Relaxed structures from a DFT study of interstitial H in amorphous Ga-Zn oxide (Ga:Zn = 5:1)

They can include metastable forms and reference structures, such as a clean host or a free molecule. Learned potentials proposed many of the starting structures, and made any amorphous part.

A periodic cell (Ga60HO102Zn12, charge +1), relaxed in r2SCAN:
175
Lattice="12.8299 0 0 0 12.8299 0 0 0 12.8299" pbc="T T T"
Ga 1.232 7.615 0.024
O 9.479 8.322 0.022
Ga 5.464 3.682 0.145
O 10.091 4.685 0.14
O 12.175 6.621 0.243
O 0.141 4.044 0.4
Ga 5.524 6.929 0.414
Ga 11.3 8.198 0.514
O 3.13 3.276 0.59
O 3.827 0.676 0.657
O 0.025 11.667 0.675
Ga 0.273 2.243 0.778
O 4.776 5.274 0.842
O 4.223 8.128 0.87
O 11.418 1.554 0.969
Ga 8.56 4.087 0.965
Ga 3.768 11.768 1.02
Ga 7.166 1.304 1.11
O 5.529 11.087 1.143
Ga 2.944 5.044 1.152
Ga 8.821 11.461 1.245
O 8.816 2.261 1.308
Ga 11.651 5.063 1.257
O 5.867 2.533 1.512
Ga 11.498 12.59 1.48
O 6.833 7.2 1.649
Ga 8.334 8.283 1.59
O 2.698 10.502 1.704
Ga 3.213 1.869 1.815
Zn 0.81 10.098 1.763
O 1.523 7.996 1.897
O 7.985 9.975 2.147
O 7.552 12.624 2.067
O 1.382 1.651 2.179
O 11.034 8.825 2.201
O 10.278 11.542 2.45
O 9.136 6.917 2.537
Zn 3.476 8.853 2.502
O 7.961 4.478 2.611
Zn 10.234 2.223 2.682
O 11.145 3.907 2.7
O 2.183 5.162 2.812
Ga 6.495 11.06 2.822
O 12.1 6.213 2.915
Ga 1.091 6.671 3.118
Zn 6.375 3.422 3.237
Ga 7.386 6.146 3.188
O 12.045 0.48 3.321
O 3.741 2.452 3.448
Ga 10.633 7.465 3.436
O 12.759 10.332 3.506
O 4.59 12.38 3.519
O 5.359 9.777 3.706
Ga 10.905 10.303 3.673
Ga 0.894 1.005 3.895
O 5.923 5.118 3.953
O 9.475 1.156 4.196
O 6.43 1.771 4.225
Zn 2.346 3.745 4.181
O 2.767 9.72 4.238
Ga 11.376 4.825 4.294
Ga 4.683 1.165 4.389
O 4.214 7.34 4.44
O 7.255 11.648 4.515
Ga 7.778 0.589 4.573
O 7.294 7.381 4.591
O 10.035 8.92 4.561
Ga 4.152 10.95 4.58
Ga 1.184 10.684 4.737
O 1.792 12.429 4.749
Ga 10.986 0.333 4.832
O 1.339 7.122 4.846
O 1.035 2.541 4.879
O 10.478 6.324 4.942
Ga 5.732 8.45 5.021
Ga 4.697 5.7 5.127
O 10.884 11.416 5.362
O 10.589 3.553 5.468
O 0.031 4.818 5.512
Ga 2.722 8.251 5.522
Ga 8.56 8.394 5.575
O 3.514 4.382 5.658
O 12.21 1.029 6.032
Ga 12.388 2.99 6.019
O 7.055 9.359 6.04
O 3.949 1.397 6.1
O 1.29 9.653 6.242
Ga 7.218 11.28 6.394
O 4.194 11.416 6.352
O 7.468 0.379 6.483
Ga 1.097 5.97 6.53
O 4.412 8.799 6.459
Zn 2.734 12.73 6.574
Ga 4.235 3.077 6.746
Ga 10.897 6.766 6.651
O 5.388 6.083 6.903
O 6.127 3.247 6.955
O 2.545 7.073 7.017
O 9.458 7.818 7.1
O 12.589 7.23 7.234
O 8.818 10.641 7.191
Ga 10.517 11.226 7.182
Ga 9.957 3.886 7.262
Ga 7.258 1.844 7.537
O 8.396 5.241 7.459
Ga 0.238 8.973 7.532
Ga 6.65 4.941 7.628
O 11.622 2.92 7.743
O 1.223 12.247 7.738
Ga 12.552 0.585 7.822
Ga 4.635 10.187 7.825
O 8.915 2.482 7.93
Ga 4.199 7.208 7.875
O 1.224 4.69 7.993
O 10.746 5.501 8.01
O 11.513 9.881 8.022
O 6.388 10.787 8.094
O 10.921 12.687 8.229
O 3.851 3.349 8.545
Ga 7.82 9.595 8.456
Ga 9.072 6.622 8.723
O 7.519 7.803 8.954
O 4.575 8.643 8.991
O 1.273 9.215 9.024
Ga 1.701 10.983 9.027
Zn 12.816 3.479 9.121
Ga 2.642 4.71 9.147
O 3.534 11.246 9.061
Zn 9.91 1.332 9.195
O 6.373 1.599 9.21
O 0.32 1.527 9.302
O 3.561 6.249 9.397
Zn 12.027 6.314 9.436
O 6.335 4.599 9.472
Ga 10.654 9.345 9.613
Ga 5.315 3.065 9.654
O 10.535 7.556 9.707
Zn 2.248 7.672 9.937
O 8.944 9.995 9.87
O 8.77 12.779 10.083
Zn 5.992 8.067 10.193
O 8.967 5.425 10.345
O 3.084 0.921 10.499
O 0.763 6.537 10.478
Ga 7.117 0.551 10.571
Ga 1.207 0.671 10.612
O 11.973 4.546 10.561
O 0.919 11.67 10.614
Ga 4.023 12.155 10.613
O 1.977 3.847 10.681
O 10.022 2.46 10.834
Ga 7.249 5.288 10.954
O 11.108 10.542 10.987
O 5.829 12.124 10.954
Ga 10.245 4.247 11.121
Ga 9.381 11.389 11.159
O 4.745 3.015 11.389
Ga 0.737 5.014 11.619
O 6.261 6.7 11.555
O 5.574 9.302 11.634
Ga 2.917 2.488 11.68
O 2.333 8.543 11.659
Ga 12.686 10.812 11.892
H 9.183 8.055 11.97
O 3.532 11.124 12.055
O 7.493 1.274 12.166
O 1.224 1.641 12.152
Ga 3.828 9.292 12.289
Ga 6.264 10.851 12.281
Zn 9.658 1.449 12.415
O 8.069 10.868 12.406
O 7.214 4.234 12.478
O 2.017 5.93 12.717
O 12.788 9.129 12.71
O 10.033 12.361 12.826

A periodic cell (Ga60HO102Zn12, charge +1), relaxed in HSE06:
175
Lattice="12.8299 0 0 0 12.8299 0 0 0 12.8299" pbc="T T T"
Ga 1.227 7.606 0.023
O 9.486 8.318 0.04
Ga 5.463 3.679 0.144
O 10.088 4.685 0.141
O 12.171 6.624 0.255
O 0.125 4.037 0.391
Ga 5.524 6.921 0.418
Ga 11.306 8.199 0.53
O 3.126 3.265 0.586
O 3.82 0.661 0.671
O 0.005 11.669 0.662
Ga 0.263 2.237 0.766
O 4.763 5.27 0.827
O 4.241 8.139 0.859
O 11.415 1.546 0.97
Ga 8.556 4.088 0.962
Ga 3.769 11.754 1.015
Ga 7.17 1.308 1.112
Ga 2.937 5.031 1.147
O 5.527 11.083 1.144
Ga 8.813 11.46 1.245
O 8.814 2.268 1.309
Ga 11.649 5.06 1.258
O 5.878 2.542 1.51
Ga 11.485 12.586 1.476
O 6.839 7.191 1.644
Ga 8.326 8.287 1.598
O 2.68 10.518 1.712
Ga 3.189 1.857 1.807
Zn 0.795 10.113 1.753
O 1.53 7.978 1.893
O 7.976 9.978 2.142
O 7.545 12.621 2.052
O 1.365 1.644 2.168
O 11.054 8.821 2.214
O 10.277 11.531 2.443
Zn 3.44 8.856 2.476
O 7.966 4.493 2.604
O 9.132 6.936 2.552
Zn 10.233 2.228 2.685
O 11.14 3.917 2.705
O 2.18 5.149 2.804
Ga 6.493 11.071 2.829
O 12.103 6.212 2.914
Ga 1.093 6.657 3.115
Zn 6.396 3.425 3.239
Ga 7.388 6.151 3.192
O 12.033 0.483 3.322
O 3.723 2.422 3.438
Ga 10.636 7.468 3.44
O 12.761 10.346 3.505
O 4.604 12.369 3.539
O 5.376 9.782 3.72
Ga 10.91 10.307 3.676
Ga 0.882 1.005 3.886
O 5.939 5.118 3.962
O 9.474 1.157 4.207
O 6.429 1.775 4.23
Zn 2.356 3.733 4.186
O 2.778 9.717 4.238
Ga 11.383 4.832 4.296
Ga 4.685 1.161 4.383
O 4.229 7.331 4.455
O 7.257 11.667 4.52
Ga 7.777 0.604 4.596
O 7.294 7.381 4.596
O 10.035 8.925 4.557
Ga 4.165 10.937 4.59
Ga 1.196 10.68 4.725
O 1.777 12.432 4.743
Ga 10.986 0.336 4.836
O 1.354 7.112 4.836
O 1.017 2.541 4.864
O 10.498 6.333 4.943
Ga 5.738 8.453 5.024
Ga 4.714 5.696 5.136
O 10.88 11.423 5.362
O 10.592 3.567 5.473
O 0.038 4.817 5.509
Ga 2.733 8.242 5.511
O 3.543 4.365 5.649
Ga 8.563 8.394 5.567
O 12.203 1.034 6.038
Ga 12.384 2.994 6.015
O 7.068 9.365 6.032
O 3.956 1.399 6.095
O 1.281 9.645 6.222
Ga 7.229 11.281 6.389
O 4.179 11.404 6.358
O 7.467 0.386 6.494
Ga 1.09 5.979 6.528
O 4.417 8.8 6.454
Zn 2.732 12.729 6.56
Ga 4.249 3.069 6.75
Ga 10.896 6.771 6.655
O 5.388 6.076 6.915
O 6.134 3.245 6.976
O 2.55 7.07 7.002
O 9.454 7.815 7.091
O 12.588 7.24 7.22
O 8.823 10.65 7.191
Ga 10.521 11.227 7.18
Ga 9.964 3.889 7.264
O 8.393 5.241 7.478
Ga 0.239 8.98 7.519
Ga 7.266 1.846 7.553
Ga 6.651 4.94 7.641
O 11.628 2.933 7.736
O 1.227 12.245 7.743
Ga 12.558 0.577 7.819
Ga 4.64 10.184 7.822
O 8.923 2.484 7.931
Ga 4.194 7.209 7.868
O 1.228 4.7 7.992
O 10.742 5.508 8.006
O 11.512 9.88 8.018
O 6.392 10.783 8.078
O 10.928 12.685 8.223
Ga 7.826 9.602 8.446
O 3.861 3.353 8.546
Ga 9.07 6.627 8.721
O 7.533 7.819 8.956
O 4.591 8.636 8.975
O 1.275 9.222 9.006
Ga 1.706 10.985 9.03
Zn 12.822 3.477 9.116
Ga 2.646 4.709 9.139
O 3.537 11.237 9.072
Zn 9.91 1.331 9.201
O 6.383 1.609 9.224
O 0.323 1.52 9.295
O 3.541 6.256 9.385
O 6.336 4.602 9.484
Zn 12.006 6.315 9.456
Ga 10.649 9.351 9.604
Ga 5.319 3.07 9.66
O 10.525 7.566 9.697
Zn 2.222 7.667 9.938
O 8.948 10.011 9.856
O 8.77 12.785 10.102
Zn 6.002 8.068 10.19
O 8.968 5.429 10.354
O 3.079 0.912 10.511
O 0.741 6.542 10.499
Ga 7.116 0.552 10.582
Ga 1.205 0.669 10.609
O 11.969 4.542 10.558
O 0.915 11.67 10.614
Ga 4.023 12.15 10.618
O 1.978 3.852 10.675
O 10.026 2.463 10.841
Ga 7.252 5.294 10.96
O 11.104 10.537 10.984
O 5.826 12.133 10.965
Ga 10.244 4.246 11.125
Ga 9.377 11.386 11.162
O 4.74 3.018 11.389
Ga 0.732 5.008 11.616
O 6.264 6.702 11.561
O 5.576 9.313 11.617
Ga 2.911 2.492 11.673
O 2.337 8.525 11.665
Ga 12.677 10.809 11.886
H 9.194 8.036 11.996
O 1.218 1.647 12.141
O 3.537 11.11 12.055
O 7.488 1.28 12.171
Ga 3.837 9.28 12.268
Ga 6.262 10.851 12.285
Zn 9.652 1.446 12.416
O 8.065 10.867 12.405
O 7.209 4.24 12.48
O 2.001 5.918 12.726
O 12.788 9.131 12.717
O 10.023 12.356 12.828

A periodic cell (Ga60HO102Zn12, charge -1), relaxed in r2SCAN:
175
Lattice="12.8299 0 0 0 12.8299 0 0 0 12.8299" pbc="T T T"
Ga 5.448 3.642 0.049
O 9.509 8.521 0.077
O 10.071 4.665 0.186
O 12.115 6.591 0.322
O 0.078 4.019 0.404
Ga 5.534 6.924 0.379
O 3.105 3.301 0.524
Ga 11.189 8.179 0.59
O 3.812 0.696 0.66
O 0.086 11.642 0.699
Ga 0.25 2.225 0.793
O 4.814 5.236 0.793
O 11.406 1.509 0.936
Ga 8.498 4.084 0.942
O 4.164 7.975 0.945
Ga 7.165 1.284 1.122
Ga 2.995 5.082 1.128
Ga 3.789 11.804 1.074
O 5.551 11.156 1.174
Ga 8.816 11.395 1.227
O 8.803 2.265 1.302
Ga 11.614 5.036 1.32
O 5.865 2.534 1.452
Ga 8.386 8.267 1.478
O 2.813 10.305 1.497
Ga 11.511 12.531 1.467
O 6.865 7.2 1.589
Ga 3.188 1.921 1.777
Zn 0.844 9.964 1.787
O 1.501 7.975 1.867
O 7.603 12.622 2.079
O 1.378 1.605 2.155
O 7.972 9.947 2.173
O 11.258 8.703 2.382
O 10.302 11.43 2.395
Zn 10.237 2.178 2.647
O 7.899 4.496 2.579
O 9.121 6.932 2.592
Zn 3.523 8.711 2.6
O 11.173 3.832 2.765
O 2.228 5.222 2.788
Ga 6.545 11.033 2.809
O 12.129 6.105 2.963
Ga 1.076 6.688 3.102
Zn 6.283 3.476 3.189
Ga 7.37 6.181 3.174
O 12.002 0.47 3.269
O 3.787 2.57 3.364
Ga 10.626 7.379 3.52
O 12.787 10.442 3.482
O 4.396 12.459 3.455
O 5.315 9.839 3.684
Ga 10.932 10.217 3.655
O 5.824 5.199 3.844
Ga 0.862 0.938 3.861
Zn 2.361 3.817 4.14
O 9.457 1.176 4.195
O 6.371 1.81 4.18
O 2.735 9.775 4.207
Ga 4.613 1.228 4.341
Ga 11.544 4.737 4.351
O 4.165 7.406 4.386
O 7.139 11.742 4.505
Ga 7.739 0.665 4.558
O 7.227 7.423 4.59
O 10.031 8.869 4.626
Ga 4.11 11.024 4.553
Ga 10.973 0.332 4.819
O 1.182 2.471 4.761
O 1.279 7.245 4.816
Ga 1.157 10.701 4.766
O 1.782 12.424 4.777
O 10.551 6.193 4.979
Ga 5.7 8.517 4.998
Ga 4.682 5.758 5.106
O 10.837 11.395 5.309
O 0.311 4.76 5.417
Ga 2.712 8.312 5.507
O 10.936 3.429 5.639
O 3.502 4.432 5.645
Ga 8.493 8.449 5.577
O 12.246 0.973 5.944
O 3.879 1.443 6.049
Ga 12.734 2.908 6.038
O 7.013 9.461 5.982
O 8.109 4.53 6.207
O 1.279 9.691 6.278
O 4.172 11.467 6.333
O 4.396 8.859 6.412
Ga 7.182 11.358 6.37
O 7.474 0.456 6.466
Ga 1.044 6.091 6.49
Zn 2.7 12.778 6.595
Ga 4.16 3.107 6.743
Ga 10.718 6.705 6.715
Ga 9.652 3.915 6.912
O 5.393 6.104 6.865
O 2.572 7.094 6.948
O 9.307 7.787 7.11
Ga 10.5 11.293 7.147
O 5.985 3.199 7.156
O 12.445 7.264 7.151
O 8.786 10.723 7.171
Ga 6.826 4.979 7.43
Ga 0.159 8.983 7.505
Ga 7.3 1.902 7.566
O 0.351 2.496 7.75
Ga 4.629 10.207 7.793
Ga 12.609 0.681 7.867
O 10.499 5.31 7.903
Ga 4.19 7.177 7.887
O 1.255 12.324 7.857
O 9.015 2.483 7.952
O 11.5 9.961 8.007
O 6.351 10.907 8.075
O 10.886 12.817 8.072
O 0.959 5.166 8.177
H 7.873 6.004 8.181
O 3.688 3.404 8.528
Ga 7.82 9.831 8.547
O 4.588 8.645 8.937
Ga 8.99 6.9 8.97
O 1.22 9.177 8.998
Ga 1.696 10.941 9.039
Ga 2.482 4.758 9.106
O 3.528 11.212 9.051
O 6.386 1.605 9.222
O 7.516 8.134 9.171
Zn 9.953 1.309 9.281
Zn 12.193 6.175 9.254
O 6.399 4.576 9.381
O 3.46 6.269 9.401
Ga 5.293 3.122 9.502
Zn 12.817 3.128 9.51
O 10.681 7.566 9.526
Ga 10.737 9.373 9.646
O 12.558 1.174 9.802
O 9.081 10.144 9.83
Zn 2.195 7.685 10.013
O 8.784 12.807 10.131
Zn 5.906 8.178 10.284
O 2.962 0.896 10.455
O 11.932 4.534 10.521
O 8.957 5.566 10.452
Ga 7.106 0.555 10.578
O 1.797 3.816 10.615
Ga 3.988 12.166 10.592
O 0.632 6.672 10.697
O 1.048 11.516 10.714
Ga 1.104 0.528 10.765
O 9.942 2.538 10.861
Ga 7.195 5.296 10.893
O 5.813 12.107 10.893
O 11.191 10.586 10.983
Ga 10.194 4.324 11.142
Ga 9.421 11.401 11.206
O 4.682 3.041 11.27
O 6.138 6.66 11.482
Ga 2.87 2.497 11.607
Ga 0.646 5.04 11.674
O 2.293 8.593 11.714
O 5.463 9.265 11.822
Ga 12.732 10.725 11.948
O 3.596 11.193 12.079
O 7.46 1.268 12.178
O 1.246 1.636 12.201
Ga 6.195 10.861 12.277
Zn 9.652 1.455 12.415
O 7.198 4.215 12.408
O 8.005 10.942 12.381
Ga 3.686 9.353 12.566
O 1.997 5.902 12.711
Ga 1.12 7.566 12.779
O 12.725 9.082 12.788
O 10.037 12.347 12.828

A periodic cell (Ga60HO102Zn12, charge -1), relaxed in HSE06:
175
Lattice="12.8299 0 0 0 12.8299 0 0 0 12.8299" pbc="T T T"
Ga 5.449 3.64 0.047
O 10.032 12.342 -0.001
O 9.517 8.502 0.092
O 10.068 4.665 0.186
O 12.119 6.589 0.334
O 0.065 4.011 0.4
Ga 5.537 6.912 0.38
O 3.102 3.288 0.524
Ga 11.197 8.174 0.599
O 3.805 0.68 0.679
O 0.073 11.64 0.69
Ga 0.244 2.22 0.786
O 4.799 5.231 0.777
O 11.406 1.5 0.94
Ga 8.495 4.087 0.938
O 4.189 7.989 0.937
Ga 7.171 1.289 1.121
Ga 2.986 5.065 1.124
Ga 3.792 11.788 1.063
O 5.552 11.152 1.171
Ga 8.814 11.396 1.225
O 8.803 2.273 1.302
Ga 11.613 5.032 1.322
O 5.876 2.539 1.447
Ga 8.386 8.267 1.483
O 2.81 10.303 1.491
Ga 11.506 12.525 1.466
O 6.872 7.193 1.581
Ga 3.168 1.907 1.775
Zn 0.844 9.964 1.782
O 1.51 7.96 1.873
O 7.598 12.618 2.062
O 1.363 1.601 2.151
O 7.967 9.95 2.164
O 11.262 8.697 2.388
O 10.303 11.421 2.389
O 7.899 4.509 2.569
O 9.113 6.946 2.608
Zn 3.517 8.713 2.588
Zn 10.236 2.182 2.651
O 11.164 3.843 2.772
O 2.223 5.209 2.781
Ga 6.548 11.039 2.809
O 12.129 6.105 2.965
Ga 1.077 6.673 3.103
Zn 6.298 3.48 3.189
Ga 7.365 6.187 3.172
O 11.993 0.466 3.269
O 3.774 2.548 3.357
Ga 10.625 7.381 3.522
O 12.789 10.438 3.48
O 4.403 12.456 3.48
O 5.326 9.847 3.69
Ga 10.937 10.216 3.654
O 5.829 5.203 3.844
Ga 0.848 0.943 3.86
Zn 2.373 3.804 4.144
O 9.454 1.171 4.202
O 6.37 1.816 4.186
O 2.744 9.78 4.208
Ga 4.615 1.229 4.342
Ga 11.542 4.744 4.356
O 4.174 7.406 4.39
O 7.143 11.758 4.505
Ga 7.737 0.678 4.577
O 7.221 7.424 4.592
O 10.028 8.873 4.619
Ga 4.122 11.018 4.564
O 1.15 2.484 4.745
Ga 10.971 0.329 4.819
O 1.295 7.234 4.81
Ga 1.165 10.702 4.755
O 1.762 12.429 4.774
O 10.561 6.204 4.982
Ga 5.704 8.524 4.998
Ga 4.691 5.761 5.106
O 10.84 11.397 5.31
O 0.3 4.767 5.427
Ga 2.719 8.31 5.498
O 10.929 3.446 5.649
O 3.524 4.424 5.636
Ga 8.494 8.444 5.568
O 12.234 0.98 5.945
O 3.876 1.454 6.046
Ga 12.72 2.912 6.039
O 7.027 9.468 5.968
O 8.095 4.526 6.229
O 1.268 9.682 6.257
O 4.163 11.463 6.339
O 4.399 8.867 6.4
Ga 7.195 11.358 6.364
O 7.465 0.462 6.473
Ga 1.04 6.1 6.487
Zn 2.698 12.778 6.583
Ga 4.162 3.108 6.749
Ga 10.719 6.714 6.716
Ga 9.643 3.922 6.919
O 5.387 6.101 6.869
O 2.578 7.095 6.935
O 12.445 7.273 7.144
O 9.304 7.787 7.1
Ga 10.508 11.295 7.146
O 5.98 3.195 7.177
O 8.793 10.735 7.169
Ga 6.816 4.982 7.442
Ga 0.162 8.99 7.497
Ga 7.295 1.904 7.577
O 0.329 2.502 7.747
Ga 4.636 10.206 7.788
Ga 12.614 0.685 7.867
O 9.01 2.482 7.949
O 10.478 5.326 7.902
Ga 4.184 7.176 7.883
O 1.258 12.326 7.86
O 11.504 9.962 8.006
O 6.36 10.898 8.059
O 10.897 12.815 8.073
O 0.965 5.177 8.175
H 7.851 6.021 8.196
O 3.69 3.415 8.53
Ga 7.832 9.833 8.535
O 4.613 8.638 8.915
Ga 8.998 6.897 8.968
O 1.228 9.187 8.98
Ga 1.701 10.949 9.041
Ga 2.479 4.765 9.107
O 3.533 11.205 9.058
O 6.389 1.612 9.235
O 7.543 8.146 9.18
Zn 9.941 1.305 9.277
Zn 12.189 6.169 9.258
O 6.399 4.575 9.39
O 3.447 6.279 9.392
Zn 0 3.117 9.523
Ga 5.292 3.126 9.505
O 10.681 7.574 9.514
Ga 10.734 9.378 9.639
O 12.585 1.169 9.799
O 9.09 10.163 9.815
Zn 2.174 7.686 10.018
O 8.782 12.811 10.147
Zn 5.923 8.179 10.278
O 2.967 0.887 10.471
O 11.93 4.53 10.523
O 8.959 5.559 10.45
Ga 7.104 0.559 10.587
O 1.796 3.82 10.614
Ga 3.994 12.158 10.594
O 0.625 6.665 10.701
O 1.041 11.51 10.716
Ga 1.114 0.518 10.773
O 9.954 2.538 10.864
Ga 7.199 5.3 10.895
O 5.814 12.114 10.906
O 11.186 10.569 10.99
Ga 10.195 4.321 11.145
Ga 9.421 11.399 11.207
O 4.677 3.044 11.271
O 6.147 6.663 11.485
Ga 2.868 2.5 11.604
Ga 0.637 5.04 11.676
O 2.298 8.574 11.725
O 5.462 9.28 11.799
Ga 12.725 10.717 11.948
O 3.594 11.183 12.075
O 7.461 1.273 12.181
O 1.245 1.638 12.198
Ga 6.202 10.86 12.279
Zn 9.651 1.453 12.416
O 7.194 4.221 12.408
O 8.01 10.935 12.379
Ga 3.696 9.346 12.551
O 1.983 5.891 12.72
Ga 1.125 7.559 12.795
O 12.731 9.079 12.799

A periodic cell (Ga60HO102Zn12, charge +1), relaxed in r2SCAN:
175
Lattice="12.8299 0 0 0 12.8299 0 0 0 12.8299" pbc="T T T"
O 10.038 12.348 0.011
Ga 5.516 3.671 0.128
O 10.096 4.688 0.12
Ga 1.184 7.608 0.089
O 12.188 6.653 0.275
O 0.12 4.045 0.394
Ga 5.53 6.922 0.393
Ga 11.24 8.236 0.548
O 3.084 3.281 0.588
O 3.799 0.677 0.697
O 0.086 11.695 0.713
Ga 0.267 2.246 0.774
O 4.805 5.241 0.83
O 11.422 1.535 0.949
O 4.176 7.995 0.947
Ga 8.578 4.08 0.966
Ga 7.185 1.276 1.125
Ga 2.973 5.061 1.141
Ga 3.806 11.778 1.083
O 5.561 11.094 1.175
Ga 8.842 11.422 1.245
O 8.826 2.253 1.312
Ga 11.644 5.075 1.259
Ga 8.423 8.242 1.378
O 5.887 2.521 1.5
O 2.807 10.311 1.523
Ga 11.515 12.578 1.49
O 6.881 7.205 1.576
Ga 3.184 1.895 1.823
Zn 0.857 10.048 1.781
O 1.513 7.98 1.953
O 8.036 9.913 2.121
O 7.595 12.607 2.099
O 1.358 1.671 2.2
O 11.225 8.792 2.317
O 10.31 11.508 2.449
O 9.155 6.933 2.517
O 7.943 4.495 2.591
Zn 3.517 8.726 2.602
Zn 10.252 2.176 2.686
O 11.105 3.893 2.688
O 2.202 5.167 2.809
Ga 6.58 10.948 2.798
O 12.097 6.157 2.944
Ga 7.405 6.189 3.139
Ga 1.073 6.642 3.136
Zn 6.365 3.435 3.226
O 11.997 0.554 3.341
O 3.736 2.495 3.443
Ga 10.625 7.452 3.45
O 12.816 10.457 3.491
O 4.439 12.401 3.492
O 5.367 9.758 3.706
Ga 10.965 10.264 3.656
Ga 0.858 1.038 3.918
O 5.913 5.145 3.922
O 9.449 1.128 4.213
O 6.398 1.753 4.196
Zn 2.329 3.749 4.171
O 2.768 9.759 4.238
Ga 11.343 4.8 4.286
Ga 4.643 1.172 4.368
O 4.187 7.359 4.421
Ga 7.741 0.559 4.527
O 7.201 11.619 4.509
O 7.293 7.379 4.59
O 10.064 8.915 4.608
Ga 4.187 10.954 4.576
Ga 1.196 10.725 4.771
O 1.748 12.48 4.806
Ga 10.966 0.329 4.86
O 0.999 2.579 4.898
O 10.439 6.304 4.946
O 1.335 7.103 4.865
Ga 5.734 8.437 5.033
Ga 4.678 5.702 5.092
O 10.939 11.402 5.369
O 10.562 3.535 5.474
Ga 2.703 8.27 5.533
O 12.793 4.841 5.564
Ga 8.561 8.402 5.567
O 3.485 4.403 5.661
O 12.181 1.048 6.076
O 3.919 1.406 6.089
Ga 12.359 3.003 6.06
O 7.048 9.341 6.06
O 1.28 9.623 6.233
Ga 7.213 11.269 6.397
O 4.23 11.421 6.35
O 7.445 0.358 6.46
Ga 1.112 5.958 6.524
O 4.402 8.8 6.455
Ga 10.9 6.769 6.628
Zn 2.753 12.722 6.587
Ga 4.197 3.081 6.743
O 6.094 3.209 6.933
O 5.368 6.085 6.882
O 2.532 7.09 7.033
O 9.446 7.798 7.127
O 8.828 10.609 7.16
Ga 10.526 11.189 7.168
Ga 9.919 3.866 7.255
O 12.576 7.207 7.287
O 8.342 5.184 7.376
Ga 7.232 1.809 7.531
Ga 6.591 4.896 7.594
Ga 0.278 8.946 7.561
O 1.238 12.184 7.737
Ga 12.573 0.501 7.821
O 11.582 2.99 7.783
Ga 4.657 10.191 7.829
O 8.89 2.453 7.924
Ga 4.193 7.215 7.881
O 1.202 4.703 8.012
O 10.662 5.562 8.043
O 11.516 9.821 8.02
O 6.412 10.779 8.106
O 10.931 12.636 8.237
O 3.845 3.375 8.546
Ga 7.841 9.579 8.457
Ga 8.953 6.541 8.607
O 7.521 7.793 8.977
O 4.604 8.65 8.983
O 1.299 9.199 9.051
Ga 1.735 10.962 9.064
O 3.558 11.256 9.059
Zn 9.908 1.315 9.186
O 6.358 1.579 9.213
Zn 0.005 3.414 9.164
Ga 2.63 4.734 9.163
O 0.331 1.48 9.28
Zn 12.13 6.187 9.298
O 6.361 4.573 9.449
O 3.568 6.261 9.409
Ga 5.31 3.056 9.655
Ga 10.707 9.455 9.652
O 8.982 10.019 9.845
O 10.631 7.615 9.884
Zn 2.282 7.676 10.035
O 8.779 12.781 10.093
O 8.981 5.467 10.304
Zn 5.951 8.097 10.254
O 0.775 6.508 10.437
O 3.096 0.931 10.5
Ga 7.12 0.535 10.581
Ga 1.224 0.658 10.62
O 11.97 4.537 10.555
O 0.957 11.658 10.639
Ga 4.039 12.162 10.624
O 1.956 3.841 10.675
O 10.011 2.457 10.826
H 10.226 7.456 10.759
Ga 7.26 5.303 10.936
O 5.849 12.084 10.928
O 11.153 10.643 10.986
Ga 10.241 4.24 11.11
Ga 9.374 11.392 11.188
O 4.742 3.023 11.389
O 6.198 6.653 11.514
Ga 0.729 5.024 11.631
Ga 2.912 2.499 11.684
O 2.298 8.559 11.741
O 5.491 9.237 11.773
Ga 12.72 10.824 11.942
O 1.215 1.645 12.143
O 3.579 11.171 12.081
O 7.483 1.273 12.173
Ga 6.231 10.813 12.283
Zn 9.664 1.441 12.418
O 7.255 4.225 12.443
O 8.034 10.907 12.401
Ga 3.722 9.338 12.53
O 2.009 5.936 12.721
O 9.551 8.366 12.771
O 12.772 9.155 12.77
